Relaxed structures from a DFT study of interstitial H in amorphous In-Ga-Zn oxide (In:Ga:Zn = 1:3:6)

They can include metastable forms and reference structures, such as a clean host or a free molecule. Learned potentials proposed many of the starting structures, and made any amorphous part.

A periodic cell (Ga21HIn7O84Zn42, charge +1), relaxed in HSE06:
155
Lattice="12.4301 0 0 0 12.4301 0 0 0 12.4301" pbc="T T T"
Ga 8.041 9.486 0.061
Zn 5.536 11.406 0.219
Zn 3.531 1.438 0.305
O 0.581 4.26 0.343
Ga 3.617 8.73 0.317
Zn 6.266 6.814 0.36
Zn 5.289 3.938 0.729
O 3.645 5.1 0.818
O 7.448 11.07 0.852
O 5.029 9.719 0.979
Ga 8.776 12.293 1.094
Zn 11.023 8.432 1.179
Zn 11.475 3.271 1.256
Ga 2.101 4.275 1.332
O 9.14 8.81 1.317
O 4.542 0.192 1.408
O 2.554 2.531 1.631
O 11.542 6.549 1.56
Zn 9.539 5.841 1.73
O 0.894 10.069 1.694
O 2.772 8.059 1.783
O 10.507 12.017 1.849
O 9.742 3.856 2.099
O 5.831 6.372 2.132
Zn 6.082 0.941 2.349
O 5.971 2.945 2.262
O 8.04 0.987 2.355
Zn 8.007 3.044 2.587
Zn 11.803 10.78 2.642
In 3.751 6.413 2.682
O 1.839 5.301 2.85
Zn 5.193 9.419 2.834
Zn 0.435 6.721 2.899
O 12.33 2.612 2.977
Ga 1.647 2.022 3.133
Ga 1.905 9.304 3.08
Zn 3.658 12.137 3.112
O 11.082 8.954 3.191
O 8.532 6.639 3.294
O 1.836 0.241 3.366
In 9.027 8.853 3.45
Ga 6.546 7.175 3.59
O 3.492 10.258 3.638
Zn 9.595 0.157 3.655
Zn 10.686 3.367 3.767
O 6.989 9.028 3.791
H 12.002 1.132 3.894
O 4.643 7.82 3.975
O 5.091 0.728 4.111
O 1.488 7.753 4.096
In 5.123 3.127 4.183
O 0.641 10.353 4.267
O 7.391 3.747 4.391
O 4.26 5.007 4.368
O 9.678 1.877 4.521
O 2.701 2.721 4.501
O 11.875 0.431 4.572
O 9.584 10.873 4.577
Zn 2.328 4.607 4.656
Ga 1.064 11.981 4.96
O 10.543 4.776 5.062
In 8.485 5.434 5.084
Zn 3.92 9.196 5.23
In 11.307 9.54 5.265
O 6.741 6.663 5.364
Zn 8 2.278 5.499
O 9.473 8.347 5.694
O 7.445 0.441 5.835
Ga 5.647 0.536 5.89
O 0.981 5.13 5.864
Zn 5.004 5.955 5.947
Zn 1.381 7.04 5.922
Zn 10.854 1.364 5.959
Zn 7.237 8.55 5.985
O 5.311 2.362 6.166
Zn 8.618 11.396 6.189
O 2.067 0.305 6.279
Zn 2.48 2.139 6.339
Ga 11.83 4.41 6.31
O 12.179 8.005 6.545
O 5.326 8.933 6.556
O 12.191 10.899 6.713
O 3.249 6.479 6.806
O 2.647 9.604 6.759
O 12.01 2.635 6.852
O 8.695 5.907 7.107
O 8.486 2.915 7.232
In 10.367 7.165 7.24
O 9.926 0.264 7.31
O 7.754 10.06 7.288
Zn 2.999 11.455 7.339
O 4.97 11.97 7.296
O 3.144 3.491 7.508
Zn 0.843 9.418 7.507
O 5.639 4.99 7.589
Zn 3.884 8.168 7.605
Ga 5.039 3.288 7.734
O 11.173 5.183 7.887
Zn 5.875 10.265 7.857
Ga 11.305 11.667 8.133
Zn 9.305 4.322 8.244
Ga 2.861 5.222 8.175
Ga 8.852 1.495 8.275
Zn 7.088 6.016 8.375
Ga 11.905 2.22 8.675
O 1.322 6.165 8.708
O 12.397 0.489 8.958
O 6.841 7.837 8.976
In 8.552 9.24 9.026
O 10.418 10.398 9.007
O 5.14 2.16 9.207
O 10.005 7.764 9.243
Zn 4.873 0.068 9.332
O 10.161 2.445 9.292
Ga 12.348 5.176 9.349
O 2.998 11.805 9.286
O 7.603 0.897 9.389
O 3.419 8.14 9.402
O 0.732 9.039 9.375
O 0.48 3.442 9.572
O 8.324 5.152 9.719
O 3.535 4.817 9.845
O 5.363 10.069 9.753
Ga 1.725 7.603 9.904
Zn 3.36 10.028 9.968
Zn 11.354 9.122 10.115
Zn 1.479 0.137 10.269
Zn 3.614 2.979 10.345
Ga 5.8 8.376 10.415
Zn 9.665 6.402 10.639
Ga 6.346 1.893 10.746
O 11.502 5.877 10.741
Zn 7.911 11.95 10.666
O 8.442 10.174 10.827
O 5.917 0.063 11.063
O 2.294 1.739 11.155
Zn 9.652 2.16 11.194
Zn 0.686 2.806 11.432
Ga 7.76 4.651 11.417
Zn 3.572 5.92 11.411
O 7.822 2.805 11.465
O 1.789 6.859 11.55
O 4.608 7.571 11.675
O 2.579 9.833 11.727
O 0.401 11.754 11.675
O 4.909 2.538 11.83
O 7.102 8.139 11.75
O 9.358 0.312 11.854
O 6.097 5.127 11.872
O 11.855 8.964 11.966
O 11.392 2.126 12.129
O 8.941 5.735 12.328
Zn 0.129 6.202 12.306
Ga 0.853 10.097 12.292
Zn 11.325 0.172 12.402

A periodic cell (Ga21HIn7O84Zn42, charge +1), relaxed in r2SCAN:
155
Lattice="12.4301 0 0 0 12.4301 0 0 0 12.4301" pbc="T T T"
Ga 8.067 9.474 0.097
Zn 3.371 1.431 0.343
O 0.573 4.318 0.324
Zn 6.252 6.867 0.344
Zn 5.559 11.384 0.3
Ga 3.595 8.75 0.377
Zn 5.21 4.026 0.814
O 3.58 5.14 0.907
O 7.463 11.062 0.883
O 5.034 9.687 1.061
Ga 8.725 12.38 1.057
Zn 11.432 3.332 1.217
Zn 11.012 8.609 1.264
O 4.457 0.194 1.381
Ga 2.037 4.25 1.404
O 9.069 8.725 1.413
O 11.479 6.648 1.528
O 2.494 2.51 1.725
Zn 9.555 5.887 1.676
O 0.975 10.277 1.744
O 10.489 12.143 1.733
O 2.704 8.07 1.849
O 9.719 3.893 2.083
O 5.784 6.518 2.14
Zn 5.986 1.025 2.243
O 7.918 1.12 2.217
O 5.912 3.022 2.282
Zn 7.982 3.097 2.561
In 3.731 6.423 2.763
Zn 12.022 11.204 2.757
O 12.359 2.858 2.928
O 1.793 5.322 2.907
Zn 0.351 6.626 2.865
Zn 5.191 9.303 2.94
Ga 1.961 9.348 3.062
O 11.105 9.403 3.105
Zn 3.564 12.16 3.101
Ga 1.51 1.982 3.216
O 8.621 6.55 3.295
O 1.741 0.211 3.456
Ga 6.829 7.086 3.481
In 9.055 9.213 3.521
Zn 9.824 0.216 3.561
O 3.602 10.289 3.611
Zn 10.693 3.366 3.747
O 6.967 8.941 3.817
O 5.024 0.791 4.076
In 5.069 3.109 4.216
O 1.089 7.748 4.184
O 4.389 7.783 4.211
O 8.898 11.15 4.348
O 11.721 0 4.444
O 7.383 3.742 4.39
O 4.199 4.976 4.383
O 1.038 10.249 4.433
O 9.683 1.895 4.52
O 2.63 2.674 4.573
Zn 2.265 4.55 4.658
H 7.615 12.307 4.817
O 10.582 4.774 5.068
In 8.524 5.39 5.099
In 11.859 9.078 5.073
Ga 0.956 11.933 5.136
O 6.753 6.654 5.3
Zn 3.761 9.306 5.302
Zn 8.04 2.305 5.493
O 9.86 8.452 5.549
O 7.372 0.365 5.643
Zn 11.02 1.226 5.765
Zn 4.944 6.098 5.838
Ga 5.518 0.551 5.852
Zn 6.995 8.548 5.901
O 1.051 4.994 6.034
Zn 1.465 6.906 5.998
O 5.381 2.364 6.21
Ga 11.825 4.351 6.336
Zn 8.859 11.181 6.265
O 2.006 0.357 6.381
Zn 2.381 2.199 6.442
O 5.251 9.031 6.586
O 12.301 10.823 6.674
O 11.994 2.543 6.806
O 12.353 7.854 6.769
O 3.256 6.507 6.869
O 2.659 9.667 6.908
O 8.702 5.936 7.104
O 9.976 0.181 7.152
In 10.387 7.207 7.241
O 7.798 9.885 7.192
O 8.304 2.805 7.306
O 4.973 11.978 7.271
Zn 2.981 11.532 7.439
O 5.615 5.044 7.539
O 3.191 3.452 7.635
Zn 0.871 9.414 7.635
Zn 3.889 8.208 7.665
Ga 5.117 3.313 7.775
O 11.129 5.125 7.9
Zn 5.955 10.317 7.861
Ga 11.356 11.605 8.045
Ga 8.793 1.291 8.204
Zn 9.23 4.251 8.213
Ga 2.901 5.22 8.225
Zn 7.06 6.046 8.339
Ga 11.846 2.155 8.641
O 1.369 6.165 8.807
O 7.545 0.214 8.897
O 12.4 0.44 8.928
O 10.426 10.356 8.92
O 6.77 7.846 8.977
In 8.514 9.228 9.075
O 10.068 2.295 9.225
Zn 5.158 0.083 9.287
O 5.241 2.206 9.294
Ga 12.339 5.178 9.334
O 10.002 7.763 9.261
O 3.12 11.921 9.36
O 0.41 3.41 9.523
O 3.477 8.219 9.483
O 0.743 9.081 9.499
O 8.296 5.157 9.678
O 5.434 10.155 9.777
O 3.581 4.842 9.907
Ga 1.762 7.643 9.972
Zn 3.406 10.139 10.028
Zn 1.497 0.163 10.241
Zn 11.322 9.179 10.174
Zn 3.533 2.981 10.313
Ga 5.715 8.391 10.411
Zn 9.672 6.396 10.616
Zn 7.937 11.925 10.622
O 11.509 5.869 10.749
O 8.613 10.16 10.899
Ga 6.162 1.995 10.996
O 6.039 0.145 11.156
O 2.23 1.783 11.155
Zn 9.622 2.197 11.154
O 7.77 2.813 11.346
Zn 0.635 2.867 11.405
Ga 7.719 4.679 11.378
Zn 3.534 5.916 11.487
O 1.803 6.93 11.636
O 4.58 7.572 11.738
O 7.078 8.184 11.718
O 0.403 11.825 11.657
O 9.301 0.362 11.781
O 2.596 9.887 11.776
O 4.731 2.618 11.948
O 6.074 5.136 11.925
O 11.85 9.048 12.03
O 11.34 2.191 12.082
Zn 11.285 0.214 12.334
O 8.927 5.735 12.286
Zn 0.112 6.277 12.313
Ga 0.858 10.188 12.337

A periodic cell (Ga21HIn7O84Zn42, charge +1), relaxed in HSE06:
155
Lattice="12.4301 0 0 0 12.4301 0 0 0 12.4301" pbc="T T T"
Ga 8.065 9.484 0.107
Zn 3.376 1.439 0.345
O 0.583 4.31 0.328
Zn 6.231 6.859 0.339
Zn 5.56 11.394 0.312
Ga 3.608 8.758 0.381
Zn 5.204 4.007 0.805
O 3.589 5.141 0.911
O 7.466 11.078 0.869
O 5.036 9.693 1.069
Ga 8.726 12.387 1.055
Zn 11.457 3.289 1.22
Zn 10.999 8.608 1.277
O 4.468 0.204 1.388
Ga 2.047 4.251 1.402
O 9.06 8.764 1.443
O 11.482 6.655 1.522
O 2.491 2.513 1.724
Zn 9.581 5.846 1.654
O 10.483 12.143 1.735
O 0.979 10.264 1.758
O 2.734 8.075 1.858
O 9.737 3.863 2.069
O 7.92 1.117 2.215
O 5.757 6.635 2.153
Zn 5.985 1.04 2.268
O 5.925 3.036 2.291
Zn 7.997 3.085 2.559
In 3.729 6.423 2.77
Zn 12.031 11.207 2.759
O 12.365 2.836 2.929
O 1.801 5.326 2.896
Zn 0.353 6.615 2.863
Zn 5.182 9.255 2.944
Ga 1.964 9.338 3.071
O 11.099 9.426 3.119
Zn 3.583 12.148 3.108
Ga 1.52 1.973 3.216
O 8.62 6.465 3.273
O 1.755 0.204 3.454
Ga 6.885 7.079 3.465
In 9.056 9.276 3.53
Zn 9.836 0.22 3.561
O 3.613 10.272 3.617
Zn 10.7 3.366 3.739
O 6.984 8.929 3.822
O 5.029 0.809 4.093
In 5.135 3.133 4.234
O 1.072 7.758 4.17
O 4.33 7.752 4.267
O 7.395 3.72 4.399
O 4.206 4.957 4.36
O 8.879 11.18 4.365
O 11.736 12.421 4.445
O 9.706 1.89 4.522
O 1.056 10.239 4.456
O 2.598 2.663 4.584
Zn 2.271 4.534 4.639
H 7.619 12.306 4.834
O 10.565 4.755 5.073
In 8.517 5.373 5.1
In 11.861 9.084 5.068
Ga 0.971 11.929 5.127
O 6.759 6.646 5.276
Zn 3.748 9.317 5.32
Zn 8.071 2.288 5.499
O 9.867 8.458 5.53
O 7.367 0.369 5.651
Zn 11.032 1.215 5.77
Zn 4.909 6.158 5.785
Ga 5.52 0.569 5.864
Zn 6.981 8.544 5.893
O 1.028 4.998 5.984
Zn 1.447 6.899 5.99
O 5.386 2.378 6.215
Ga 11.82 4.348 6.329
Zn 8.843 11.2 6.288
O 1.99 0.355 6.386
Zn 2.351 2.207 6.445
O 5.246 9.016 6.598
O 12.28 10.81 6.682
O 12.001 2.546 6.806
O 12.337 7.852 6.752
O 3.237 6.508 6.869
O 2.655 9.676 6.927
O 8.703 5.949 7.085
O 9.984 0.186 7.159
In 10.379 7.215 7.22
O 7.797 9.881 7.199
O 8.336 2.808 7.302
O 4.974 11.983 7.271
Zn 2.977 11.544 7.444
O 5.592 5.06 7.538
O 3.18 3.459 7.639
Zn 0.86 9.404 7.629
Zn 3.869 8.205 7.673
Ga 5.102 3.331 7.771
O 11.129 5.13 7.885
Zn 5.948 10.311 7.859
Ga 11.354 11.603 8.052
Ga 8.81 1.303 8.211
Zn 9.23 4.268 8.2
Ga 2.918 5.229 8.23
Zn 7.048 6.052 8.332
Ga 11.849 2.151 8.636
O 1.369 6.151 8.803
O 7.567 0.238 8.906
O 12.399 0.44 8.926
O 10.413 10.381 8.945
O 6.794 7.851 8.999
In 8.524 9.232 9.07
O 10.082 2.293 9.227
O 10.001 7.771 9.229
Zn 5.119 0.083 9.299
O 5.236 2.214 9.283
Ga 12.337 5.173 9.315
O 3.112 11.905 9.369
O 0.399 3.41 9.518
O 3.441 8.21 9.482
O 0.723 9.065 9.493
O 8.287 5.159 9.666
O 5.42 10.141 9.774
O 3.58 4.848 9.913
Ga 1.74 7.632 9.968
Zn 3.395 10.117 10.035
Zn 11.319 9.19 10.179
Zn 1.494 0.165 10.252
Zn 3.545 2.983 10.311
Ga 5.749 8.406 10.428
Zn 9.675 6.387 10.583
Zn 7.933 11.924 10.622
O 11.512 5.873 10.723
O 8.582 10.148 10.893
Ga 6.169 1.992 10.972
O 6.029 0.149 11.142
Zn 9.627 2.186 11.148
O 2.234 1.789 11.153
O 7.771 2.814 11.322
Zn 0.635 2.87 11.397
Ga 7.731 4.676 11.369
Zn 3.52 5.935 11.488
O 1.786 6.923 11.629
O 4.582 7.587 11.722
O 7.079 8.19 11.748
O 0.412 11.821 11.675
O 9.3 0.359 11.783
O 2.59 9.877 11.789
O 4.745 2.608 11.938
O 6.102 5.125 11.953
O 11.832 9.076 12.044
O 11.348 2.178 12.076
Zn 11.283 0.206 12.332
O 8.948 5.72 12.264
Zn 0.1 6.253 12.301
Ga 0.858 10.184 12.352

A periodic cell (Ga21HIn7O84Zn42, charge +1), relaxed in r2SCAN:
155
Lattice="12.4301 0 0 0 12.4301 0 0 0 12.4301" pbc="T T T"
Ga 8.182 9.53 0.077
O 0.59 4.303 0.276
Ga 3.652 8.775 0.333
Zn 5.641 11.449 0.294
Zn 6.291 6.847 0.381
Zn 3.328 1.504 0.495
Zn 5.16 4.07 0.919
O 3.515 5.187 0.924
O 7.547 11.084 0.901
O 5.071 9.754 1.013
Zn 11.364 3.462 1.139
Ga 8.803 12.411 1.164
Zn 11.252 8.569 1.316
O 9.325 8.906 1.342
O 4.503 0.212 1.363
Ga 1.961 4.315 1.464
O 11.49 6.54 1.478
Zn 9.56 5.913 1.696
O 0.653 9.867 1.668
O 2.781 8.121 1.795
O 10.621 12.136 1.813
O 2.606 2.666 1.933
O 9.665 3.935 2.05
O 7.88 1.2 2.138
O 5.751 6.389 2.134
Zn 5.985 1.031 2.311
O 5.778 3.022 2.413
Zn 0.08 11.554 2.502
O 1.667 0.216 2.586
Zn 7.906 3.137 2.562
O 12.294 2.962 2.82
In 3.64 6.451 2.773
O 1.645 5.444 2.906
Zn 5.162 9.4 2.867
Zn 3.488 12.112 2.983
Zn 0.152 6.814 3.069
Ga 1.864 9.278 3.051
Ga 1.3 1.903 3.167
O 8.508 6.673 3.302
O 11.144 8.328 3.409
In 9.085 8.85 3.415
Ga 6.573 7.114 3.566
O 3.438 10.275 3.591
Zn 10.255 0.04 3.721
Zn 10.599 3.32 3.696
O 7.009 8.995 3.825
O 4.614 7.849 4.05
O 4.873 0.698 4.074
In 4.535 2.901 4.125
O 1.477 7.813 4.192
O 0.704 10.459 4.19
O 7.597 3.774 4.367
O 4.038 4.935 4.392
O 12.183 0.57 4.514
O 9.742 1.745 4.476
O 9.78 10.721 4.536
O 2.341 2.594 4.612
Zn 2.066 4.535 4.573
O 10.593 4.717 5.073
In 8.532 5.435 5.102
In 11.542 9.373 5.145
Zn 3.754 9.236 5.227
Zn 8.015 2.211 5.368
O 6.677 6.613 5.371
Ga 0.867 11.845 5.401
O 7.392 0.374 5.638
Ga 5.595 0.546 5.82
O 9.628 8.315 5.833
Zn 11.039 1.418 5.851
Zn 4.947 5.799 5.918
Zn 6.838 8.544 5.856
O 1.02 5.1 6.034
Zn 1.475 7 5.981
Zn 8.638 11.413 6.013
O 5.255 2.361 6.121
O 2.133 0.299 6.332
Ga 11.841 4.367 6.346
H 9.082 8.975 6.315
Zn 2.058 2.212 6.529
O 12.246 7.935 6.626
O 5.184 9.111 6.593
O 12.26 10.857 6.686
O 2.583 9.676 6.777
O 12.203 2.583 6.891
O 3.274 6.492 6.879
O 10.009 0.232 7.112
O 8.719 5.884 7.134
O 7.834 9.898 7.061
O 8.356 2.782 7.209
O 5.023 11.999 7.289
In 10.469 7.054 7.405
Zn 3.087 11.488 7.429
O 3.096 3.445 7.607
O 5.604 4.95 7.602
Zn 3.863 8.207 7.635
Zn 0.866 9.361 7.597
Ga 5.013 3.225 7.735
Zn 6.004 10.365 7.849
O 11.145 5.051 7.951
Ga 8.753 1.277 8.132
Ga 11.278 11.649 8.074
Zn 9.171 4.192 8.228
Ga 2.852 5.208 8.226
Zn 7.061 6.011 8.346
Ga 11.841 2.145 8.716
O 1.307 6.168 8.777
O 10.426 10.275 8.807
O 7.581 0.161 8.89
O 12.396 0.414 8.952
O 6.818 7.837 8.979
In 8.506 9.26 9.009
O 10.047 2.269 9.215
Zn 5.186 0.115 9.276
O 5.192 2.199 9.312
O 9.951 7.743 9.312
Ga 12.352 5.124 9.402
O 3.404 8.257 9.429
O 0.69 9.065 9.442
O 3.134 11.899 9.353
O 0.445 3.372 9.579
O 8.281 5.132 9.704
O 5.488 10.134 9.767
O 3.5 4.833 9.922
Ga 1.731 7.645 9.941
Zn 3.466 10.129 10.024
Zn 11.271 9.123 10.123
Zn 1.538 0.112 10.297
Zn 3.507 2.988 10.39
Ga 5.84 8.416 10.455
Zn 9.637 6.386 10.685
Zn 7.966 11.979 10.661
O 11.467 5.824 10.77
O 8.609 10.184 10.835
Ga 6.115 2.022 11.045
O 6.065 0.169 11.142
O 2.239 1.731 11.237
Zn 9.595 2.176 11.156
O 7.751 2.804 11.348
Ga 7.673 4.668 11.4
Zn 0.658 2.813 11.455
Zn 3.543 5.932 11.499
O 1.801 6.944 11.601
O 4.627 7.599 11.682
O 0.406 11.757 11.689
O 7.14 8.208 11.811
O 2.605 9.905 11.766
O 9.349 0.342 11.85
O 6.022 5.121 11.948
O 11.846 8.915 11.915
O 4.703 2.65 12.008
O 11.323 2.195 12.071
Ga 0.83 10.054 12.231
Zn 11.315 0.226 12.321
O 8.827 5.774 12.328
Zn 0.128 6.281 12.304

A periodic cell (Ga21HIn7O84Zn42, charge +1), relaxed in HSE06:
155
Lattice="12.4301 0 0 0 12.4301 0 0 0 12.4301" pbc="T T T"
Ga 8.172 9.535 0.088
O 0.584 4.307 0.273
Ga 3.655 8.778 0.33
Zn 5.637 11.456 0.302
Zn 6.269 6.835 0.377
Zn 3.351 1.498 0.46
Zn 5.157 4.061 0.909
O 3.532 5.203 0.909
O 7.543 11.094 0.893
O 5.067 9.754 1.011
Zn 11.385 3.433 1.159
Ga 8.799 12.414 1.156
Zn 11.242 8.586 1.32
O 4.504 0.216 1.372
Ga 1.978 4.342 1.426
O 9.317 8.93 1.354
O 11.497 6.563 1.477
Zn 9.575 5.903 1.69
O 0.663 9.899 1.693
O 2.796 8.13 1.797
O 10.602 12.133 1.818
O 2.583 2.674 1.852
O 7.875 1.201 2.126
O 9.681 3.931 2.057
O 5.742 6.415 2.143
Zn 5.98 1.045 2.326
O 5.773 3.03 2.421
Zn 7.926 3.124 2.575
Zn 0.084 11.569 2.57
O 1.676 0.223 2.672
O 12.306 2.94 2.845
In 3.646 6.462 2.772
O 1.669 5.441 2.883
Zn 5.145 9.384 2.862
Zn 3.504 12.121 3.009
Ga 1.363 1.945 3.121
Zn 0.163 6.818 3.06
Ga 1.869 9.28 3.058
O 8.507 6.668 3.305
O 11.13 8.336 3.42
In 9.08 8.844 3.414
Ga 6.579 7.114 3.57
O 3.441 10.275 3.597
Zn 10.21 0.021 3.726
Zn 10.606 3.311 3.704
O 7.014 8.986 3.825
O 4.888 0.718 4.093
O 4.611 7.847 4.057
In 4.602 2.93 4.159
O 1.493 7.795 4.173
O 0.712 10.42 4.23
O 7.588 3.773 4.374
O 4.059 4.942 4.387
O 12.1 0.471 4.53
O 9.73 1.746 4.472
O 9.747 10.697 4.541
O 2.395 2.605 4.579
Zn 2.09 4.539 4.552
O 10.576 4.71 5.075
In 8.527 5.43 5.095
In 11.516 9.375 5.149
Zn 3.752 9.238 5.233
Zn 8.026 2.213 5.385
O 6.683 6.614 5.367
Ga 0.842 11.823 5.416
O 7.393 0.372 5.64
Ga 5.606 0.549 5.833
Zn 6.83 8.551 5.847
Zn 11.02 1.396 5.851
Zn 4.947 5.821 5.919
O 9.625 8.321 5.86
O 1.004 5.09 5.987
Zn 1.458 6.988 5.967
Zn 8.627 11.405 6.03
O 5.273 2.365 6.136
O 2.103 0.298 6.326
Ga 11.834 4.364 6.332
H 9.07 8.974 6.332
Zn 2.09 2.211 6.492
O 12.232 7.926 6.608
O 5.179 9.098 6.601
O 12.238 10.838 6.705
O 2.579 9.676 6.784
O 12.178 2.584 6.874
O 3.266 6.492 6.874
O 10.001 0.224 7.128
O 8.724 5.882 7.119
O 7.831 9.89 7.08
O 8.368 2.779 7.218
O 5.02 11.997 7.286
In 10.464 7.051 7.398
Zn 3.08 11.498 7.421
O 3.104 3.452 7.592
O 5.602 4.961 7.604
Zn 3.842 8.207 7.638
Zn 0.855 9.345 7.585
Ga 5.018 3.239 7.739
O 11.151 5.06 7.933
Zn 5.992 10.352 7.853
Ga 8.762 1.282 8.145
Ga 11.271 11.647 8.086
Zn 9.175 4.199 8.218
Ga 2.864 5.211 8.22
Zn 7.069 6.021 8.347
Ga 11.842 2.144 8.697
O 1.315 6.152 8.768
O 7.583 0.19 8.905
O 12.394 0.418 8.941
O 10.411 10.31 8.862
O 6.841 7.844 9.002
In 8.52 9.26 9.01
O 10.058 2.266 9.214
Zn 5.152 0.113 9.283
O 5.192 2.204 9.304
O 9.958 7.751 9.292
O 3.125 11.883 9.349
Ga 12.355 5.121 9.382
O 3.378 8.249 9.427
O 0.674 9.039 9.426
O 0.426 3.371 9.572
O 8.286 5.132 9.698
O 5.473 10.123 9.769
O 3.508 4.835 9.911
Ga 1.716 7.633 9.934
Zn 3.455 10.112 10.031
Zn 11.28 9.124 10.132
Zn 1.532 0.119 10.292
Zn 3.523 2.991 10.38
Ga 5.869 8.429 10.471
O 11.482 5.847 10.738
Zn 9.646 6.376 10.662
Zn 7.954 11.972 10.662
O 8.557 10.168 10.833
Ga 6.129 2.02 11.023
O 6.048 0.174 11.136
O 2.241 1.742 11.216
Zn 9.607 2.16 11.15
O 7.759 2.803 11.326
Zn 0.651 2.817 11.448
Ga 7.692 4.663 11.396
Zn 3.541 5.951 11.48
O 1.793 6.935 11.589
O 4.63 7.612 11.669
O 0.415 11.77 11.703
O 9.347 0.334 11.847
O 7.135 8.206 11.842
O 2.598 9.901 11.775
O 11.851 8.948 11.932
O 4.724 2.647 11.991
O 6.052 5.109 11.958
O 11.329 2.186 12.083
Zn 11.311 0.219 12.342
O 8.857 5.753 12.314
Zn 0.116 6.275 12.293
Ga 0.833 10.076 12.26

A periodic cell (Ga21HIn7O84Zn42, charge -1), relaxed in r2SCAN:
155
Lattice="12.4301 0 0 0 12.4301 0 0 0 12.4301" pbc="T T T"
Ga 8.175 9.507 0.125
O 0.539 4.357 0.259
Ga 3.638 8.783 0.323
Zn 5.629 11.454 0.299
Zn 6.194 6.84 0.447
Zn 3.36 1.492 0.473
Zn 5.122 4.111 0.886
O 3.467 5.206 0.898
O 7.532 11.072 0.925
O 5.059 9.76 0.996
Zn 11.3 3.455 1.077
Ga 8.824 12.36 1.188
Zn 11.279 8.603 1.349
O 4.518 0.223 1.401
Ga 1.921 4.314 1.442
O 9.351 8.93 1.378
O 11.503 6.564 1.472
Zn 9.564 5.946 1.67
O 0.656 9.91 1.713
O 2.55 2.648 1.813
O 2.761 8.16 1.785
O 10.628 12.125 1.833
O 9.692 3.974 2.13
O 7.938 1.153 2.203
O 5.653 6.326 2.172
Zn 6.024 1.037 2.298
O 5.924 3.045 2.275
Zn 7.996 3.111 2.538
O 12.232 2.723 2.598
Zn 0.08 11.579 2.608
O 1.709 0.182 2.749
In 3.537 6.474 2.807
Zn 5.189 9.48 2.866
O 1.623 5.356 2.951
Ga 1.354 1.934 3.124
Zn 0.137 6.802 3.102
Ga 1.887 9.304 3.099
Zn 3.554 12.213 3.115
O 8.395 6.632 3.191
O 11.178 8.328 3.419
In 9.071 8.736 3.464
Ga 6.456 7.176 3.572
O 3.487 10.318 3.641
Zn 10.2 0.104 3.737
Zn 10.787 3.439 3.741
O 6.981 9.018 3.768
O 4.594 7.86 4.014
O 5.011 0.809 4.097
O 1.604 7.729 4.128
In 5.194 3.16 4.244
O 0.709 10.36 4.273
O 7.399 3.702 4.398
O 4.119 4.934 4.431
O 12.081 0.415 4.545
O 9.796 1.855 4.481
O 9.753 10.756 4.524
O 2.258 2.557 4.619
Zn 2.176 4.459 4.646
H 12.114 3.253 4.89
O 10.523 5.092 5.037
In 8.45 5.447 5.034
In 11.375 9.423 5.181
O 6.667 6.618 5.34
Zn 3.906 9.246 5.259
Zn 8.105 2.174 5.385
Ga 0.861 11.795 5.421
O 7.458 0.356 5.685
O 9.355 8.245 5.688
Ga 5.661 0.545 5.852
Zn 11.113 1.465 5.867
Zn 1.452 7.015 5.939
Zn 4.953 5.912 5.97
Zn 7.257 8.516 5.964
Ga 11.884 4.304 6.139
O 1.091 5.129 6.082
Zn 8.689 11.358 6.067
O 5.387 2.361 6.219
O 2.12 0.263 6.338
Zn 1.937 2.204 6.505
O 12.191 7.964 6.547
O 5.366 8.966 6.569
O 12.255 10.833 6.746
O 2.681 9.654 6.792
O 3.287 6.523 6.876
O 12.29 2.497 7.034
O 8.6 5.816 7.118
In 10.353 6.995 7.118
O 10.054 0.226 7.15
O 8.461 2.781 7.18
O 7.811 10.053 7.224
O 5.038 11.975 7.287
Zn 3.089 11.495 7.447
Zn 0.905 9.317 7.52
O 3.084 3.429 7.581
O 5.575 4.967 7.632
Zn 3.968 8.197 7.649
Ga 4.982 3.246 7.777
O 11.15 5.018 7.799
Zn 5.973 10.302 7.86
Ga 8.807 1.288 8.14
Ga 11.316 11.654 8.142
Zn 9.233 4.21 8.182
Ga 2.815 5.198 8.167
Zn 7.049 5.994 8.38
O 1.307 6.189 8.727
Ga 11.879 2.134 8.803
O 7.558 0.342 8.994
In 8.594 9.252 8.984
O 10.445 10.371 9.004
O 12.419 0.396 9.063
O 10.009 7.712 9.14
O 6.878 7.813 9.052
O 10.07 2.264 9.246
Zn 5.221 0.109 9.271
O 5.168 2.202 9.334
Ga 12.312 5.156 9.271
O 3.416 8.241 9.418
O 0.728 9.069 9.383
O 3.156 11.893 9.37
O 0.433 3.436 9.62
O 8.299 5.085 9.695
O 5.475 10.112 9.794
O 3.474 4.844 9.889
Ga 1.738 7.635 9.899
Zn 3.465 10.104 10.019
Zn 11.339 9.017 10.081
Zn 1.562 0.101 10.333
Zn 3.492 3.008 10.386
Ga 5.911 8.424 10.509
Zn 9.657 6.37 10.558
O 11.516 5.942 10.658
Zn 7.963 11.957 10.668
O 8.459 10.132 10.842
Ga 6.119 2.021 11.041
Zn 9.563 2.134 11.144
O 6.042 0.168 11.166
O 2.237 1.748 11.228
O 7.745 2.799 11.402
Ga 7.711 4.671 11.413
Zn 0.669 2.854 11.469
Zn 3.505 5.95 11.466
O 1.795 6.979 11.579
O 4.623 7.603 11.682
O 2.597 9.922 11.764
O 0.449 11.799 11.775
O 9.351 0.306 11.872
O 6.061 5.141 11.94
O 7.141 8.152 11.917
O 11.868 8.926 11.919
O 11.311 2.199 12.013
O 4.704 2.668 11.994
O 8.969 5.707 12.263
Zn 0.102 6.316 12.262
Ga 0.831 10.08 12.277
Zn 11.334 0.253 12.375
